Relaxed surfaces of ThMg4As4 (R-3m)

Miller indices refer to the conventional cell with roughly a = 4.2 Å, c = 38.8 Å. A slab's termination, or an adsorbate's site, needn't be the most stable one. Unless it was free, the lattice is the bulk crystal's, which may come from another functional.

A (10-17) slab (16 As, 16 Mg and 4 Th atoms), relaxed in r2SCAN+rVV10 with the first 16 atoms held:
36
Lattice="4.2313 0 0 -2.1157 15.6295 0 0 0 26.8874" pbc="T T F"
As 0 9.659 11.434
Mg 2.116 11.639 11.599
As 0 13.566 11.799
Th 0 0 11.91
As 2.116 2.064 12.021
Mg 0 3.99 12.221
As 2.116 5.97 12.386
Mg 0 7.351 12.942
Mg 0 10.283 13.945
As 2.116 11.664 14.501
Mg 0 13.644 14.667
As 2.116 15.571 14.867
Th 2.116 2.005 14.977
As 0 4.068 15.088
Mg 2.116 5.995 15.288
As 0 7.975 15.453
Mg 0 6.305 7.962
As 2.116 7.717 8.287
As 2.116 11.626 8.65
Mg 0 9.784 8.746
As 0 0.066 8.949
Th 0 13.602 8.918
As 0 3.931 9.151
Mg 2.116 2.029 9.303
Mg 2.116 5.263 9.871
Mg 2.116 8.234 10.836
Mg 2.116 9.401 16.052
Mg 2.116 12.371 17.016
Mg 2.116 15.605 17.584
As 0 13.703 17.736
As 2.116 1.939 17.938
Th 0 4.032 17.97
Mg 0 7.851 18.141
As 2.116 6.008 18.238
As 2.116 9.917 18.6
Mg 0 11.329 18.926

A (0001) slab (4 As, 4 Mg and 1 Th atoms), relaxed in r2SCAN+rVV10:
9
Lattice="4.2313 0 0 -2.1157 3.6644 0 0 0 26.7976" pbc="T T F"
Mg 0 0 7.943
As 0 2.443 8.608
Mg 2.116 1.221 10.235
As 0 0 11.728
Th 0 2.443 13.399
As 2.116 1.221 15.07
Mg 0 0 16.562
As 0 2.443 18.189
Mg 2.116 1.221 18.855

A (1 0 -1 10) slab (16 As, 16 Mg and 4 Th atoms), relaxed in r2SCAN+rVV10 with the first 11 atoms held:
36
Lattice="4.2313 0 0 0 17.899 0 0 0 26.4694" pbc="T T F"
Mg 2.116 6.412 11.244
As 0 4.433 11.421
As 2.116 0.962 12.991
Mg 0 16.882 13.167
Mg 0 2.418 13.302
As 2.116 14.949 13.3
Th 0 12.898 13.545
Mg 0 5.478 13.788
As 2.116 10.846 13.79
Mg 0 8.913 13.923
As 2.116 6.934 14.099
As 2.116 9.917 7.829
Mg 0 11.363 8.202
As 2.116 5.846 8.284
Th 0 7.767 8.279
Mg 0 0.558 8.521
As 2.116 2.003 8.642
Mg 0 4.028 8.784
As 0 16.332 10.059
As 0 12.568 10.492
Mg 2.116 14.607 10.613
Mg 2.116 17.791 10.631
Th 2.116 10.424 10.941
As 0 8.376 11.042
Mg 2.116 2.936 11.101
Mg 2.116 1.495 15.672
As 0 3.428 15.654
As 0 17.478 16.028
Th 2.116 15.516 16.139
Mg 2.116 4.887 16.344
As 0 13.461 16.407
Mg 2.116 8.106 16.462
Mg 2.116 11.426 16.457
As 0 9.691 16.708
As 2.116 6.338 18.449
Mg 0 7.654 18.524
